Relaxed structures: Fm-3m CaO(100) on P2/c GdTaO4(11-1)

4 cells of CaO(100) on 1 of GdTaO4(11-1), with [01-1] along [101]; the film is strained by +2.9% and −1.2% in the plane and −0.2% along its normal. The learned potential PET-MAD placed the film on the substrate, for up to three pairs of terminations. DFT then relaxed up to 6 Å on each side of the interface, with the rest of the substrate held and the rest of the film rigid, and the same atoms of each slab alone.

The interface (32 Ca, 12 Gd, 80 O and 12 Ta atoms), relaxed in r2SCAN+rVV10:
136
Lattice="6.959 0 0 3.3406 6.7157 0 0 0 50.4" pbc="T T F"
O 2.691 3.651 6.879
O 5.067 6.422 7.193
O 6.576 4.017 7.313
O 4.558 0.164 7.622
O 6.938 1.599 7.999
Ta 8.35 2.983 8.017
Gd 3.042 6.039 8.016
Gd 4.833 2.495 8.096
Ta 6.455 5.742 8.138
O 2.727 2.035 8.961
O 4.663 4.595 9.1
O 8.302 4.57 9.069
O 6.349 6.176 10.09
O 5.127 2.012 10.302
O 9.946 6.365 10.267
O 7.839 2.491 10.95
Ta 4.647 5.11 10.994
Gd 2.999 1.565 11.133
Gd 8.127 4.823 11.281
Ta 6.493 1.282 11.361
O 3.285 3.913 11.43
O 6.024 4.366 12.026
O 1.217 0.072 12.082
O 4.766 0.2 12.26
O 6.367 1.757 13.278
O 2.957 1.885 13.457
O 8.449 4.307 13.512
O 4.215 4.76 14.146
Ta 4.662 0.689 14.177
Gd 6.332 3.861 14.31
Gd 1.182 0.369 14.406
Ta 2.853 3.542 14.539
O 6.64 6.186 14.57
O 9.365 6.64 15.204
O 4.557 2.346 15.259
O 8.107 2.474 15.438
O 2.748 4.031 16.456
O 6.298 4.158 16.635
O 4.831 6.58 16.69
O 4.215 0.318 17.324
Ta 8.002 2.963 17.355
Gd 9.673 6.135 17.488
Gd 4.523 2.643 17.584
O 6.64 1.744 17.748
Ta 6.193 5.815 17.717
O 2.406 2.198 18.382
O 7.898 4.62 18.438
O 4.488 4.747 18.616
O 6.089 6.305 19.634
O 9.631 6.432 19.813
O 4.816 2.194 19.854
O 7.545 2.613 20.474
Ta 4.4 5.236 20.531
Gd 2.709 1.718 20.664
Ta 6.177 1.403 20.841
Gd 7.874 4.913 20.81
O 3.035 4.041 20.944
O 0.939 0.199 21.583
O 4.433 0.314 21.728
O 5.728 4.534 21.653
O 6.06 1.895 22.725
O 2.672 2.022 22.97
O 8.266 4.489 23.155
Ta 4.325 0.801 23.626
Gd 0.836 0.539 23.782
Gd 6.096 3.949 23.968
O 3.969 4.946 24.102
Ta 2.557 3.605 24.288
O 6.33 6.333 24.29
O 5.675 0.05 24.622
O 4.321 2.455 24.7
O 7.836 2.552 24.804
O 2.54 4.037 26.273
Ca 7.766 5.89 26.632
O 6.064 4.133 26.77
Ca 4.33 5.766 26.829
Ca 4.485 2.312 26.934
O 2.655 0.734 27.039
Ca 7.832 2.354 26.987
O 6.213 0.719 27.15
Ca 6.106 4.099 29.244
Ca 2.696 0.696 29.284
Ca 6.164 0.682 29.331
O 4.362 2.44 29.289
O 7.89 2.442 29.333
O 4.307 5.695 29.252
O 7.819 5.714 29.27
Ca 2.603 4.078 29.359
O 2.686 0.713 31.674
O 6.165 0.713 31.674
Ca 4.391 2.392 31.674
Ca 7.87 2.392 31.674
O 2.616 4.071 31.674
O 6.096 4.071 31.674
Ca 4.321 5.75 31.674
Ca 7.801 5.75 31.674
Ca 2.686 0.713 34.066
Ca 6.165 0.713 34.066
O 4.391 2.392 34.066
O 7.87 2.392 34.066
Ca 2.616 4.071 34.066
Ca 6.096 4.071 34.066
O 4.321 5.75 34.066
O 7.801 5.75 34.066
O 2.686 0.713 36.458
O 6.165 0.713 36.458
Ca 4.391 2.392 36.458
Ca 7.87 2.392 36.458
O 2.616 4.071 36.458
O 6.096 4.071 36.458
Ca 4.321 5.75 36.458
Ca 7.801 5.75 36.458
Ca 2.686 0.713 38.85
Ca 6.165 0.713 38.85
O 4.391 2.392 38.85
O 7.87 2.392 38.85
Ca 2.616 4.071 38.85
Ca 6.096 4.071 38.85
O 4.321 5.75 38.85
O 7.801 5.75 38.85
O 2.684 0.714 41.223
O 6.163 0.714 41.223
Ca 4.391 2.391 41.232
Ca 7.871 2.391 41.232
O 2.615 4.071 41.223
O 6.094 4.071 41.223
Ca 4.322 5.749 41.232
Ca 7.801 5.749 41.232
Ca 2.686 0.711 43.584
Ca 6.165 0.711 43.584
O 4.39 2.389 43.555
O 7.869 2.389 43.555
Ca 2.617 4.068 43.584
Ca 6.096 4.068 43.584
O 4.321 5.747 43.555
O 7.8 5.747 43.555

The strained slab of Fm-3m CaO(100) alone (32 Ca and 32 O atoms), relaxed in r2SCAN+rVV10:
64
Lattice="6.959 0 0 3.3406 6.7157 0 0 0 30.24" pbc="T T F"
O 2.688 0.696 6.828
O 6.167 0.696 6.828
Ca 4.393 2.375 6.808
Ca 7.873 2.375 6.808
O 2.618 4.054 6.828
O 6.098 4.054 6.828
Ca 4.324 5.733 6.808
Ca 7.803 5.733 6.808
O 4.393 2.376 9.146
O 7.872 2.376 9.146
O 4.323 5.734 9.146
O 7.803 5.734 9.146
Ca 2.688 0.697 9.155
Ca 6.167 0.697 9.155
Ca 2.618 4.054 9.155
Ca 6.098 4.054 9.155
O 2.688 0.697 11.533
O 6.167 0.697 11.533
Ca 4.393 2.376 11.533
Ca 7.872 2.376 11.533
O 2.618 4.055 11.533
O 6.098 4.055 11.533
Ca 4.324 5.734 11.533
Ca 7.803 5.734 11.533
Ca 2.688 0.697 13.924
Ca 6.167 0.697 13.924
O 4.393 2.376 13.924
O 7.872 2.376 13.924
Ca 2.618 4.055 13.924
Ca 6.098 4.055 13.924
O 4.324 5.734 13.924
O 7.803 5.734 13.924
O 2.688 0.697 16.316
O 6.167 0.697 16.316
Ca 4.393 2.376 16.316
Ca 7.872 2.376 16.316
O 2.618 4.055 16.316
O 6.098 4.055 16.316
Ca 4.324 5.734 16.316
Ca 7.803 5.734 16.316
Ca 2.688 0.697 18.708
Ca 6.167 0.697 18.708
O 4.393 2.376 18.708
O 7.872 2.376 18.708
Ca 2.618 4.055 18.708
Ca 6.098 4.055 18.708
O 4.324 5.734 18.708
O 7.803 5.734 18.708
O 2.686 0.698 21.081
O 6.166 0.698 21.081
Ca 4.394 2.375 21.09
Ca 7.873 2.375 21.09
O 2.617 4.056 21.081
O 6.096 4.056 21.081
Ca 4.324 5.733 21.09
Ca 7.804 5.733 21.09
Ca 2.688 0.695 23.443
Ca 6.168 0.695 23.443
O 4.392 2.374 23.414
O 7.872 2.374 23.414
Ca 2.619 4.053 23.443
Ca 6.098 4.053 23.443
O 4.323 5.732 23.414
O 7.803 5.732 23.414
